Relaxed crystal structures

Cr3Ir7 (P21/m), relaxed in r2SCAN:
{"group": "P2_1/m", "cell": {"a": 5.401, "b": 4.312, "c": 11.812, "beta": 96.73}, "sites": [["Cr", "2e", 0.6656, 0.25, 0.667], ["Cr", "2e", 0.266, 0.25, 0.0661], ["Cr", "2e", 0.8621, 0.25, 0.4639], ["Ir", "2e", 0.1602, 0.25, 0.6635], ["Ir", "2e", 0.9643, 0.25, 0.8672], ["Ir", "2e", 0.4676, 0.25, 0.868], ["Ir", "2e", 0.7672, 0.25, 0.0654], ["Ir", "2e", 0.07, 0.25, 0.2675], ["Ir", "2e", 0.5672, 0.25, 0.2679], ["Ir", "2e", 0.3663, 0.25, 0.4657]]}
